Relaxed structures from a DFT study of a single Ir adatom at a B step (with a triangular microfacet), with Bi in every second site of its edge, of Ir(111)

They can include metastable forms and reference structures, such as a clean host or a free molecule. Learned potentials proposed many of the starting structures, and made any amorphous part.

A clean slab (Bi2Ir94), relaxed in r2SCAN+rVV10 with the first 48 atoms held:
96
Lattice="10.8442 0 0 0 12.7159 0 0 0 24.9" pbc="T T F"
Ir 0 4.624 2
Ir 2.711 4.624 2
Ir 5.422 4.624 2
Ir 8.133 4.624 2
Ir 1.356 6.936 2.409
Ir 4.067 6.936 2.409
Ir 6.778 6.936 2.409
Ir 9.489 6.936 2.409
Ir 0 9.248 2.817
Ir 2.711 9.248 2.817
Ir 5.422 9.248 2.817
Ir 8.133 9.248 2.817
Ir 1.356 11.56 3.226
Ir 4.067 11.56 3.226
Ir 6.778 11.56 3.226
Ir 9.489 11.56 3.226
Ir 0 1.156 3.635
Ir 2.711 1.156 3.635
Ir 5.422 1.156 3.635
Ir 8.133 1.156 3.635
Ir 1.356 3.468 4.043
Ir 4.067 3.468 4.043
Ir 6.778 3.468 4.043
Ir 9.489 3.468 4.043
Ir 0 5.78 4.452
Ir 2.711 5.78 4.452
Ir 5.422 5.78 4.452
Ir 8.133 5.78 4.452
Ir 1.356 8.092 4.861
Ir 4.067 8.092 4.861
Ir 6.778 8.092 4.861
Ir 9.489 8.092 4.861
Ir 0 10.404 5.27
Ir 2.711 10.404 5.27
Ir 5.422 10.404 5.27
Ir 8.133 10.404 5.27
Ir 1.356 0 5.678
Ir 4.067 0 5.678
Ir 6.778 0 5.678
Ir 9.489 0 5.678
Ir 0 2.312 6.087
Ir 2.711 2.312 6.087
Ir 5.422 2.312 6.087
Ir 8.133 2.312 6.087
Ir 1.356 4.624 6.496
Ir 4.067 4.624 6.496
Ir 6.778 4.624 6.496
Ir 9.489 4.624 6.496
Ir 0 6.929 6.877
Ir 2.711 6.929 6.877
Ir 5.422 6.929 6.877
Ir 8.133 6.929 6.877
Ir 1.356 9.237 7.299
Ir 4.067 9.235 7.296
Ir 6.778 9.237 7.299
Ir 9.489 9.235 7.296
Ir 2.714 11.559 7.687
Ir 5.419 11.559 7.687
Ir 8.136 11.559 7.687
Ir 10.841 11.559 7.687
Ir 1.356 1.137 8.104
Ir 4.067 1.145 8.115
Ir 6.778 1.137 8.104
Ir 9.489 1.145 8.115
Ir 2.716 3.444 8.499
Ir 5.417 3.444 8.499
Ir 8.138 3.444 8.499
Ir 10.839 3.444 8.499
Ir 1.356 5.777 8.915
Ir 4.067 5.782 8.921
Ir 6.778 5.777 8.915
Ir 9.489 5.782 8.921
Ir 0.005 8.135 9.374
Ir 2.706 8.135 9.374
Ir 5.427 8.135 9.374
Ir 8.128 8.135 9.374
Ir 4.067 10.419 9.696
Ir 9.489 10.419 9.696
Ir 1.356 10.451 9.711
Ir 6.778 10.451 9.711
Ir 0.001 -0.001 10.109
Ir 2.71 -0.001 10.109
Ir 5.423 -0.001 10.109
Ir 8.132 -0.001 10.109
Ir 1.356 2.297 10.51
Ir 4.067 2.318 10.507
Ir 6.778 2.297 10.51
Ir 9.489 2.318 10.507
Ir 0.032 4.548 10.904
Ir 2.679 4.548 10.904
Ir 5.454 4.548 10.904
Ir 8.101 4.548 10.904
Ir 1.356 6.82 11.264
Ir 6.778 6.82 11.264
Bi 4.067 6.99 11.815
Bi 9.489 6.99 11.815

A clean slab (Bi2Ir94), relaxed in PBEsol with the first 48 atoms held:
96
Lattice="10.834 0 0 0 12.704 0 0 0 24.8766" pbc="T T F"
Ir 0 4.62 1.998
Ir 2.708 4.62 1.998
Ir 5.417 4.62 1.998
Ir 8.125 4.62 1.998
Ir 1.354 6.929 2.406
Ir 4.063 6.929 2.406
Ir 6.771 6.929 2.406
Ir 9.48 6.929 2.406
Ir 0 9.239 2.815
Ir 2.708 9.239 2.815
Ir 5.417 9.239 2.815
Ir 8.125 9.239 2.815
Ir 1.354 11.549 3.223
Ir 4.063 11.549 3.223
Ir 6.771 11.549 3.223
Ir 9.48 11.549 3.223
Ir 0 1.155 3.631
Ir 2.708 1.155 3.631
Ir 5.417 1.155 3.631
Ir 8.125 1.155 3.631
Ir 1.354 3.465 4.04
Ir 4.063 3.465 4.04
Ir 6.771 3.465 4.04
Ir 9.48 3.465 4.04
Ir 0 5.775 4.448
Ir 2.708 5.775 4.448
Ir 5.417 5.775 4.448
Ir 8.125 5.775 4.448
Ir 1.354 8.084 4.856
Ir 4.063 8.084 4.856
Ir 6.771 8.084 4.856
Ir 9.48 8.084 4.856
Ir 0 10.394 5.265
Ir 2.708 10.394 5.265
Ir 5.417 10.394 5.265
Ir 8.125 10.394 5.265
Ir 1.354 0 5.673
Ir 4.063 0 5.673
Ir 6.771 0 5.673
Ir 9.48 0 5.673
Ir 0 2.31 6.081
Ir 2.708 2.31 6.081
Ir 5.417 2.31 6.081
Ir 8.125 2.31 6.081
Ir 1.354 4.62 6.49
Ir 4.063 4.62 6.49
Ir 6.771 4.62 6.49
Ir 9.48 4.62 6.49
Ir 0 6.924 6.873
Ir 2.709 6.924 6.873
Ir 5.417 6.924 6.873
Ir 8.126 6.924 6.873
Ir 1.354 9.229 7.293
Ir 4.063 9.227 7.29
Ir 6.771 9.229 7.293
Ir 9.48 9.227 7.29
Ir 2.711 11.548 7.68
Ir 5.414 11.548 7.68
Ir 8.128 11.548 7.68
Ir 10.831 11.548 7.68
Ir 1.354 1.138 8.095
Ir 4.063 1.143 8.104
Ir 6.771 1.138 8.095
Ir 9.48 1.143 8.104
Ir 2.713 3.442 8.491
Ir 5.412 3.442 8.491
Ir 8.13 3.442 8.491
Ir 10.829 3.442 8.491
Ir 1.354 5.769 8.904
Ir 4.063 5.775 8.916
Ir 6.771 5.769 8.904
Ir 9.48 5.775 8.916
Ir 0.007 8.126 9.364
Ir 2.702 8.126 9.364
Ir 5.424 8.126 9.364
Ir 8.119 8.126 9.364
Ir 1.354 10.441 9.7
Ir 4.063 10.411 9.687
Ir 6.771 10.441 9.7
Ir 9.48 10.411 9.687
Ir 0 -0.001 10.097
Ir 2.708 -0.001 10.097
Ir 5.417 -0.001 10.097
Ir 8.125 -0.001 10.097
Ir 1.354 2.291 10.498
Ir 4.063 2.312 10.495
Ir 6.771 2.291 10.498
Ir 9.48 2.312 10.495
Ir 0.033 4.54 10.893
Ir 2.676 4.54 10.893
Ir 5.45 4.54 10.893
Ir 8.093 4.54 10.893
Ir 1.354 6.809 11.254
Ir 6.771 6.809 11.254
Bi 4.063 6.976 11.796
Bi 9.48 6.976 11.796

A clean slab (Bi2Ir94), relaxed in RPBE with the first 48 atoms held:
96
Lattice="10.9924 0 0 0 12.8898 0 0 0 25.2404" pbc="T T F"
Ir 0 4.687 2.027
Ir 2.748 4.687 2.027
Ir 5.496 4.687 2.027
Ir 8.244 4.687 2.027
Ir 1.374 7.031 2.442
Ir 4.122 7.031 2.442
Ir 6.87 7.031 2.442
Ir 9.618 7.031 2.442
Ir 0 9.374 2.856
Ir 2.748 9.374 2.856
Ir 5.496 9.374 2.856
Ir 8.244 9.374 2.856
Ir 1.374 11.718 3.27
Ir 4.122 11.718 3.27
Ir 6.87 11.718 3.27
Ir 9.618 11.718 3.27
Ir 0 1.172 3.685
Ir 2.748 1.172 3.685
Ir 5.496 1.172 3.685
Ir 8.244 1.172 3.685
Ir 1.374 3.515 4.099
Ir 4.122 3.515 4.099
Ir 6.87 3.515 4.099
Ir 9.618 3.515 4.099
Ir 0 5.859 4.513
Ir 2.748 5.859 4.513
Ir 5.496 5.859 4.513
Ir 8.244 5.859 4.513
Ir 1.374 8.203 4.927
Ir 4.122 8.203 4.927
Ir 6.87 8.203 4.927
Ir 9.618 8.203 4.927
Ir 0 10.546 5.342
Ir 2.748 10.546 5.342
Ir 5.496 10.546 5.342
Ir 8.244 10.546 5.342
Ir 1.374 0 5.756
Ir 4.122 0 5.756
Ir 6.87 0 5.756
Ir 9.618 0 5.756
Ir 0 2.344 6.17
Ir 2.748 2.344 6.17
Ir 5.496 2.344 6.17
Ir 8.244 2.344 6.17
Ir 1.374 4.687 6.585
Ir 4.122 4.687 6.585
Ir 6.87 4.687 6.585
Ir 9.618 4.687 6.585
Ir 0 7.023 6.97
Ir 2.748 7.023 6.97
Ir 5.496 7.023 6.97
Ir 8.245 7.023 6.97
Ir 1.374 9.361 7.398
Ir 4.122 9.36 7.393
Ir 6.87 9.361 7.398
Ir 9.618 9.36 7.393
Ir 2.751 11.717 7.787
Ir 5.493 11.717 7.787
Ir 8.247 11.717 7.787
Ir 10.99 11.717 7.787
Ir 1.374 1.154 8.211
Ir 4.122 1.16 8.221
Ir 6.87 1.154 8.211
Ir 9.618 1.16 8.221
Ir 2.753 3.492 8.611
Ir 5.491 3.492 8.611
Ir 8.25 3.492 8.611
Ir 10.987 3.492 8.611
Ir 1.374 5.855 9.033
Ir 4.122 5.861 9.042
Ir 6.87 5.855 9.033
Ir 9.618 5.861 9.042
Ir 0.005 8.248 9.504
Ir 2.743 8.248 9.504
Ir 5.502 8.248 9.504
Ir 8.239 8.248 9.504
Ir 1.374 10.596 9.838
Ir 4.122 10.563 9.823
Ir 6.87 10.596 9.838
Ir 9.618 10.563 9.823
Ir 0.001 12.888 10.243
Ir 2.748 12.888 10.243
Ir 5.497 12.888 10.243
Ir 8.244 12.888 10.243
Ir 1.374 2.324 10.649
Ir 4.122 2.347 10.647
Ir 6.87 2.324 10.649
Ir 9.618 2.347 10.647
Ir 0.034 4.603 11.052
Ir 2.714 4.603 11.052
Ir 5.53 4.603 11.052
Ir 8.211 4.603 11.052
Ir 1.374 6.905 11.414
Ir 6.87 6.905 11.414
Bi 4.122 7.068 12.005
Bi 9.618 7.068 12.005
